Relaxed surfaces of InRhNi4 (P3m1)

Miller indices refer to the conventional cell with roughly a = 4.2 Å, c = 5.1 Å. A slab's termination, or an adsorbate's site, needn't be the most stable one. Unless it was free, the lattice is the bulk crystal's, which may come from another functional.

A (0001) slab (2 In, 8 Ni and 2 Rh atoms, net moment 5.9 μB), relaxed in r2SCAN with the first 5 atoms held:
12
Lattice="4.121 0 0 -2.0605 3.5689 0 0 0 23.5132" pbc="T T F"
Ni 0 0 9.852
Ni 0 2.379 10.987
Ni 2.061 1.19 11.095
In 0 0 12.418
Rh 0 2.379 13.757
In 0 0 7.182
Rh 0 2.379 8.493
Ni 2.061 1.19 8.824
Ni 2.061 1.19 13.959
Ni 0 0 15.203
Ni 2.061 1.19 16.185
Ni 0 2.379 16.152

A (0001) slab (2 In, 8 Ni and 2 Rh atoms, net moment 6 μB), relaxed in r2SCAN with the first 6 atoms held:
12
Lattice="4.121 0 0 -2.0605 3.5689 0 0 0 23.4987" pbc="T T F"
Ni 0 2.379 9.649
Ni 2.061 1.19 9.757
In 0 0 11.08
Rh 0 2.379 12.418
Ni 2.061 1.19 12.69
Ni 0 0 13.762
Rh 0 2.379 7.265
Ni 2.061 1.19 7.516
Ni 0 0 8.456
Ni 0 2.379 14.923
Ni 2.061 1.19 15.019
In 0 0 16.3

A (10-10) slab (3 In, 12 Ni and 3 Rh atoms, net moment 8.9 μB), relaxed in r2SCAN with the first 6 atoms held:
18
Lattice="4.121 0 0 0 5.2484 0 0 0 23.8571" pbc="T T F"
Ni 2.061 2.658 10.739
In 2.061 5.224 10.739
Rh 0 1.314 11.929
Ni 0 3.793 11.929
Ni 2.061 1.585 13.118
Ni 2.061 3.901 13.118
In 0 5.234 7.163
Ni 0 2.679 7.552
Rh 2.061 1.302 8.269
Ni 2.061 3.876 8.296
Ni 0 1.522 9.573
Ni 0 3.936 9.582
In 0 0 14.134
Ni 0 2.667 14.153
Ni 2.061 2.657 15.497
Rh 2.061 0.027 15.826
Ni 0 1.473 16.242
Ni 0 3.819 16.26

A (11-20) slab (5 In, 20 Ni and 5 Rh atoms, net moment 15.9 μB), relaxed in r2SCAN with the first 6 atoms held:
30
Lattice="5.2484 0 0 0 7.1378 0 0 0 22.5821" pbc="T T F"
Ni 2.658 0 11.291
In 5.224 0 11.291
Ni 1.585 2.379 11.291
Ni 3.901 2.379 11.291
Rh 1.314 4.759 11.291
Ni 3.793 4.759 11.291
In 0.021 6.842 7.033
Ni 5.185 2.332 7.159
Rh 1.354 4.457 7.223
Ni 2.691 2.338 7.273
Ni 3.862 4.49 7.263
Ni 2.694 6.881 7.408
Rh 1.297 1.22 9.065
Ni 3.833 1.195 9.115
Ni 1.477 5.931 9.205
Ni 2.637 3.59 9.315
Ni 3.883 5.935 9.259
In 5.21 3.576 9.368
In 5.21 3.576 13.214
Ni 2.637 3.59 13.267
Ni 3.883 5.935 13.323
Ni 1.477 5.931 13.377
Rh 1.297 1.22 13.517
Ni 3.833 1.195 13.467
Ni 2.694 6.881 15.174
Ni 2.691 2.338 15.309
Ni 3.862 4.49 15.319
Ni 5.185 2.332 15.423
Rh 1.354 4.457 15.359
In 0.021 6.842 15.549

A (01-11) slab (4 In, 16 Ni and 4 Rh atoms, net moment 12.2 μB), relaxed in r2SCAN with the first 9 atoms held:
24
Lattice="4.121 0 0 -2.0605 6.3469 0 0 0 25.7643" pbc="T T F"
Ni 0 0.223 11.39
In 2.061 1.987 11.629
Rh 0 3.762 11.861
Ni 2.061 4.655 12.692
Ni 0 6.211 13.072
Ni 0 1.472 13.418
Ni 2.061 2.23 14.341
In 0 3.994 14.58
Rh 2.061 5.769 14.812
Ni 0 2.254 7.614
In 2.061 5.972 8.037
Ni 2.061 3.365 8.184
Ni 0 4.487 8.652
Rh 2.061 1.093 8.769
Ni 0 2.331 9.851
Ni 2.061 4.358 10.262
Ni 0 5.808 10.574
Ni 2.061 0.362 15.597
Ni 0 1.791 15.924
Ni 2.061 3.472 16.507
Ni 0 4.753 17.023
Rh 2.061 1.347 17.732
In 2.061 5.98 17.838
Ni 0 2.669 18.036

A (11-21) slab (12 In, 48 Ni and 12 Rh atoms, net moment 37.7 μB), relaxed in r2SCAN with the first 26 atoms held:
72
Lattice="6.673 0 0 0.9621 12.0623 0 0 0 25.848" pbc="T T F"
In 5.381 0.818 11.006
In 2.526 6.849 11.006
Rh 2.306 4.172 11.495
Rh 6.123 10.203 11.495
Ni 1.247 2.027 11.594
Ni 5.064 8.058 11.594
Ni 4.635 5.514 11.986
Ni 1.78 11.545 11.986
Ni 3.068 0.874 12.44
Ni 4.256 2.938 12.401
Ni 6.885 6.905 12.44
Ni 1.4 8.969 12.401
In 6.654 4.236 12.924
In 3.799 10.267 12.924
Rh 6.434 1.559 13.413
Rh 3.578 7.59 13.413
Ni 2.519 5.445 13.512
Ni 6.337 11.476 13.512
Ni 2.09 2.901 13.904
Ni 5.908 8.932 13.904
Ni 1.711 0.325 14.319
Ni 5.528 6.356 14.319
Ni 4.34 4.292 14.358
Ni 1.485 10.323 14.358
In 4.109 1.623 14.842
In 1.253 7.654 14.842
In 1.425 2.67 7.414
In 7.052 11.852 7.571
In 4.675 8.333 7.887
Rh 7.22 9.218 7.87
Ni 6.096 4.497 8.298
Ni 6.768 6.791 8.324
Rh 3.66 3.689 8.433
Ni 3.059 10.518 8.406
Ni 3.593 0.573 8.484
Ni 5.585 2.108 8.618
Ni 2.314 7.799 8.664
Ni 1.858 5.315 8.916
Ni 5.448 10.454 9.14
Rh 4.406 6.044 9.323
Rh 1.132 0.779 9.4
Ni 0.736 3.313 9.799
Ni 1.287 10.453 9.911
Ni 3.23 2.129 10.226
Ni 7.034 8.2 10.203
Ni 5.14 3.736 10.411
Ni 3.416 9.28 10.398
Ni 6.685 5.624 10.45
Ni 3.874 11.602 10.517
Ni 6.452 2.9 15.426
Rh 0.848 5.097 15.353
Rh 4.685 11.095 15.376
Ni 3.586 8.859 15.555
Ni 6.275 0.206 15.722
Ni 3.464 6.188 15.68
Ni 2.832 3.771 16.029
Ni 6.667 9.826 15.99
Ni 1.686 1.722 16.142
Ni 5.628 7.757 16.252
Rh 4.883 2.956 17.278
Ni 1.449 6.449 17.325
Rh 1.803 8.902 17.309
In 2.753 11.41 17.275
Ni 4.259 0.528 17.36
Ni 0.8 3.731 17.457
In 5.624 5.535 17.496
Ni 4.761 9.702 17.474
Ni 3.687 7.388 17.652
Ni 6.678 1.357 17.772
Ni 6.938 11.06 17.846
Ni 3.154 4.963 17.909
In 2.61 2.313 18.562

A (01-12) slab (5 In, 20 Ni and 5 Rh atoms, net moment 15.2 μB), relaxed in r2SCAN with the first 6 atoms held:
30
Lattice="4.121 0 0 0 8.8597 0 0 0 23.5317" pbc="T T F"
Rh 2.061 7.487 11.398
Ni 0 2.972 11.515
Ni 2.061 1.341 11.725
In 0 5.736 11.772
Ni 0 8.606 11.885
Ni 2.061 3.994 12.133
Rh 2.061 1.732 7.378
Ni 0 3.075 7.422
Ni 0 5.996 7.401
In 0 8.822 7.365
Ni 2.061 4.549 7.616
Ni 2.061 7.086 7.912
Rh 0 4.56 9.292
Ni 2.061 0.087 9.374
Ni 0 7.351 9.585
In 2.061 2.862 9.707
Ni 2.061 5.72 9.794
Ni 0 1.098 10.004
Rh 0 1.523 13.634
Ni 2.061 5.78 13.663
In 2.061 8.595 13.784
Ni 0 4.227 13.89
Ni 2.061 2.74 14.051
Ni 0 6.883 14.146
Ni 0 8.588 15.746
Rh 2.061 4.475 15.754
Ni 2.061 7.065 15.794
Ni 2.061 1.077 15.889
Ni 0 5.755 16.093
In 0 2.71 16.205

A (11-22) slab (14 In, 56 Ni and 14 Rh atoms, net moment 45.2 μB), relaxed in r2SCAN with the first 28 atoms held:
84
Lattice="6.673 0 0 0 14.2757 0 0 0 25.7076" pbc="T T F"
In 2.836 3.569 11.229
In 2.836 10.707 11.229
Ni 6.218 0 11.264
Ni 6.218 7.138 11.264
Ni 0.523 2.379 12.032
Ni 0.438 4.759 11.965
Ni 0.523 9.517 12.032
Ni 0.438 11.896 11.965
Rh 3.889 1.19 12.055
Rh 3.889 8.327 12.055
Ni 4.102 5.948 12.222
Ni 4.102 13.086 12.222
In 1.564 0 12.849
In 1.564 7.138 12.849
Ni 4.946 3.569 12.885
Ni 4.946 10.707 12.885
Ni 5.839 1.19 13.586
Ni 5.839 8.327 13.586
Rh 2.616 4.759 13.676
Ni 5.923 5.948 13.653
Rh 2.616 11.896 13.676
Ni 5.923 13.086 13.653
Ni 2.83 2.379 13.843
Ni 2.83 9.517 13.843
Ni 3.673 0 14.505
In 0.291 3.569 14.47
Ni 3.673 7.138 14.505
In 0.291 10.707 14.47
In 0.739 4.524 7.341
In 4.523 0.973 7.514
In 5.079 10.431 8.035
Rh 0.669 12.109 8.026
Rh 0.382 1.883 8.082
In 4.919 6.251 8.145
Ni 5.034 3.522 8.272
Ni 2.154 7.16 8.261
Ni 2.063 14.228 8.259
Ni 2.23 9.659 8.411
Ni 2.777 2.367 8.725
Ni 2.865 4.717 8.748
Ni 3.043 11.981 8.809
Rh 6.568 8.272 8.854
Ni 6.28 14.048 8.959
Ni 3.983 8.385 9.332
Ni 0.681 3.503 9.845
Ni 0.84 5.892 9.777
Ni 0.67 10.629 9.856
Ni 3.844 14.185 9.903
Ni 5.426 2.019 10.155
Rh 5.252 12.111 10.244
Ni 1.515 1.149 10.276
Ni 3.146 6.411 10.284
Ni 1.531 13.037 10.254
Rh 5.204 4.706 10.415
Ni 1.763 8.331 10.36
Ni 5.393 9.644 10.678
Ni 4.585 11.844 15.062
Ni 4.663 2.398 15.181
Ni 4.603 4.792 15.202
Rh 1.303 1.256 15.347
Rh 1.227 8.33 15.294
Ni 4.695 9.412 15.344
Ni 1.283 13.09 15.314
Ni 1.267 5.835 15.481
Ni 2.563 3.668 15.907
Ni 2.592 10.678 15.933
Rh 5.658 6.956 15.953
In 5.645 13.787 16.528
Ni 3.351 6.094 16.746
Ni 3.202 12.921 16.743
Ni 3.484 1.149 16.79
Ni 6.381 4.692 16.927
Ni 3.13 8.445 16.889
Rh 6.099 2.09 17.099
Rh 5.382 11.019 17.205
Ni 0.976 11.978 17.308
Ni 1.392 0.105 17.447
Ni 0.946 9.61 17.396
Ni 1.1 7.086 17.462
Ni 1.693 2.502 17.679
Ni 1.805 4.806 17.884
In 4.172 3.676 17.966
In 5.436 8.467 18.115
In 3.038 10.783 18.494
